Relaxed surfaces of SiCaN2 (I-42d)

Miller indices refer to the conventional cell with roughly a = 5.2 Å, c = 7.0 Å. A slab's termination, or an adsorbate's site, needn't be the most stable one. Unless it was free, the lattice is the bulk crystal's, which may come from another functional.

A (110) slab (6 Ca, 12 N and 6 Si atoms), relaxed in r2SCAN:
24
Lattice="5.0947 0 0 -0.2744 5.0873 0 0 0 25.0305" pbc="T T F"
N 2.264 4.259 7.548
Ca 4.64 4.886 7.638
Si 2.557 2.802 8.246
N 4.046 1.984 8.346
N 1.52 2.245 9.454
Ca 2.535 0.137 9.727
Si 4.932 2.502 9.772
N 4.423 4.148 10.094
N 4.608 1.609 11.226
Ca 2.464 2.621 11.639
Si 4.757 5.049 11.581
N 1.303 4.646 12.002
N 3.85 4.646 13.028
Ca -0.084 2.621 13.392
Si 2.209 5.049 13.449
N 2.06 1.609 13.804
N 1.875 4.148 14.937
Ca 5.082 0.137 15.304
Si 2.384 2.502 15.259
N 4.067 2.245 15.576
N 1.499 1.984 16.684
Si 0.01 2.802 16.785
Ca 2.093 4.886 17.392
N 4.811 4.259 17.482

A (101) slab (12 Ca, 24 N and 12 Si atoms), relaxed in r2SCAN:
48
Lattice="5.23 0 0 0 8.7446 0 0 0 27.5946" pbc="T T F"
N 0.67 2.592 7.562
Ca 0.192 4.815 7.788
Ca 2.673 1.656 8.086
Si 0.085 2.447 9.143
N 4.074 3.695 9.247
N 1.663 8.312 9.191
Si 2.612 6.942 9.295
N 4.27 6.999 9.407
N 1.886 5.452 9.544
N 4.53 1.069 9.897
Si 0.08 8.282 9.987
N 1.447 2.76 10.242
Si 2.666 3.982 10.174
Ca 5.185 5.383 10.96
Ca 2.488 0.891 11.24
N 0.536 7.834 11.649
N 3.265 4.166 11.799
Ca 5.076 2.482 12.046
Ca 2.472 6.574 12.482
N 0.995 4.809 13.116
N 3.989 0.613 13.287
Si 2.396 3.76 13.263
Si 5.174 8.069 13.29
N 1.743 2.162 13.545
N 4.358 6.708 14.05
Si 2.559 0.801 14.305
Si 5.011 5.11 14.331
N 1.374 8.257 14.307
N 3.61 4.061 14.479
Ca 5.087 2.296 15.112
Ca 2.461 6.388 15.548
N 0.65 4.704 15.795
N 3.151 1.036 15.945
Ca 5.103 7.979 16.354
Ca 2.57 3.487 16.634
Si 0.051 4.888 17.421
N 4.062 6.11 17.352
Si 2.695 0.588 17.608
N 1.915 7.801 17.698
N 4.501 3.419 18.05
N 1.655 1.871 18.188
Si 5.228 1.928 18.299
N 1.459 5.175 18.347
N 4.278 0.558 18.403
Si 2.7 6.423 18.451
Ca 0.058 7.214 19.509
Ca 2.807 4.055 19.807
N 3.285 6.278 20.033

A (102) slab (16 Ca, 32 N and 16 Si atoms), relaxed in r2SCAN with the first 30 atoms held:
64
Lattice="5.23 0 0 0 12.5908 0 0 0 25.8111" pbc="T T F"
Ca 2.615 2.926 10.722
N 0.767 4.5 10.722
Ca 2.615 6.073 10.722
Si 2.615 9.221 10.722
N 1.848 10.795 10.722
Si 2.615 12.369 10.722
N 1.308 0.902 11.023
N 3.923 12.22 11.877
Si 0 0.753 12.178
N 4.464 2.327 12.178
Si 0 3.901 12.178
Ca 0 7.049 12.178
N 3.382 8.622 12.178
Ca 0 10.196 12.178
N 3.923 5.025 12.479
N 1.308 3.752 13.332
N 0.767 0.155 13.633
Ca 2.615 1.728 13.633
Si 2.615 4.876 13.633
N 1.848 6.45 13.633
Si 2.615 8.024 13.633
Ca 2.615 11.172 13.633
N 1.308 9.148 13.934
N 3.923 7.875 14.788
Ca 0 2.704 15.089
N 3.382 4.277 15.089
Ca 0 5.851 15.089
Si 0 8.999 15.089
N 4.464 10.573 15.089
Si 0 12.147 15.089
N 1.09 12.416 7.627
Ca 2.41 10.494 7.702
N 0.866 8.924 7.882
Ca 2.608 7.406 7.951
Si 2.237 0.846 8.132
N 1.965 2.494 8.061
Si 2.557 4.033 8.138
N 1.541 5.333 8.251
N 4.086 4.034 8.774
Ca 5.126 1.953 9.084
N 3.413 0.328 9.233
Si 0.079 5.186 9.235
Si 0.042 8.273 9.235
N 4.502 6.689 9.34
Ca 5.193 11.284 9.263
N 3.857 9.329 9.495
N 1.29 8.102 10.493
N 3.905 0.675 15.318
N 1.242 12.039 16.317
N 1.887 2.088 16.471
Ca 2.578 10.084 16.549
Si 2.657 0.504 16.576
Si 2.694 3.591 16.576
N 0.798 8.449 16.578
Ca 2.511 6.824 16.728
N 1.471 4.743 17.037
N 4.156 3.444 17.56
Si 5.172 4.744 17.673
Si 4.852 7.931 17.679
N 4.58 6.283 17.75
Ca 5.223 1.371 17.86
N 3.481 12.444 17.929
Ca 5.025 10.874 18.109
N 3.705 8.952 18.184

A (301) slab (28 Ca, 56 N and 28 Si atoms), relaxed in r2SCAN with the first 38 atoms held:
112
Lattice="10.4601 0 0 2.615 10.8327 0 0 0 26.8625" pbc="T T F"
Si 5.23 5.538 11.528
Si 10.46 5.538 11.528
N 3.382 0.972 11.739
N 8.612 0.972 11.739
Si 2.615 7.239 11.951
Si 7.845 7.239 11.951
Ca 5.23 8.939 12.374
Ca 10.46 8.939 12.374
N 6.538 6.204 12.483
N 11.768 6.204 12.483
N 4.464 4.373 12.585
N 9.694 4.373 12.585
N 1.308 2.542 12.687
N 6.538 2.542 12.687
Ca 2.615 10.639 12.797
Ca 7.845 10.639 12.797
Si 2.615 1.507 13.22
Si 7.845 1.507 13.22
N 3.382 7.773 13.431
N 8.612 7.773 13.431
Si 5.23 3.207 13.643
Si 10.46 3.207 13.643
Ca 2.615 4.907 14.066
Ca 7.845 4.907 14.066
N 3.923 2.172 14.175
N 9.153 2.172 14.175
N 1.848 0.341 14.277
N 7.079 0.341 14.277
N 6.538 9.343 14.379
N 11.768 9.343 14.379
Ca 5.23 6.607 14.489
Ca 10.46 6.607 14.489
Si 2.615 8.308 14.912
Si 7.845 8.308 14.912
N 5.997 3.741 15.123
N 11.227 3.741 15.123
Si 5.23 10.008 15.335
Si 10.46 10.008 15.335
N 11.019 3.369 7.609
Ca 0.267 0.635 7.734
N 5.682 3.371 7.66
Ca 5.527 0.93 7.875
Ca 5.595 8.704 7.943
N 5.245 6.398 8.022
N 3.346 9.207 8.321
Si 2.049 3.262 8.44
Si 4.947 4.777 8.409
N 8.199 8.697 8.384
N 3.234 4.391 8.645
Si 6.973 3.377 8.718
Si 10.068 4.202 8.696
N 8.423 4.267 8.711
Ca 3.148 6.895 8.812
Ca 7.47 6.537 9.022
Ca 10.365 8.589 9.167
N 2.017 1.815 9.259
N 6.594 10.729 9.294
N 11.802 10.781 9.304
N 7.09 1.876 9.463
Si 7.773 9.519 9.833
Si 2.665 9.665 9.828
N 5.853 4.568 10.046
N 10.94 4.635 10.071
Si 2.673 0.508 10.246
Si 7.869 0.549 10.257
N 9.229 10.214 10.607
Ca 10.578 2.01 10.751
Ca 5.124 2.307 10.774
N 3.864 10.492 10.797
N 12.356 8.458 10.879
N 3.872 6.47 11.032
N 9.167 6.59 10.986
Ca 2.616 4.264 11.067
N 7.085 8.506 11.053
Ca 7.878 3.967 11.218
Ca 10.452 0.727 15.696
Ca 5.277 0.469 15.792
N 1.864 7.041 15.814
N 9.097 9.066 15.827
N 3.941 8.947 15.89
N 7.102 7.108 15.982
Ca 2.689 2.617 16.085
N 9.13 5.151 16.053
Ca 7.839 2.481 16.166
N 3.968 5.253 16.252
Si 5.318 4.191 16.616
Si 10.491 4.221 16.596
N 8.446 0.108 16.749
N 3.113 0.065 16.801
Si 7.919 5.932 17.034
Si 2.537 6.023 17.007
N 9.796 2.926 17.527
N 4.614 2.893 17.557
N 1.368 4.802 17.556
N 6.587 4.842 17.561
Ca 5.178 7.009 17.643
Ca 2.269 9.024 17.872
Ca 8.415 8.711 18.066
N 5.941 0.382 18.212
N 0.646 0.484 18.229
Si 2.299 0.516 18.202
Si 4.733 1.468 18.425
Si 9.77 1.511 18.383
Si 10.289 10.794 18.392
N 3.021 6.757 18.493
N 8.576 6.391 18.55
N 10.541 9.165 18.823
Ca 10.798 6.855 18.887
Ca 3.077 4.183 18.982
Ca 8.111 4.027 19.089
N 8.377 1.332 19.242
N 3.26 1.347 19.277
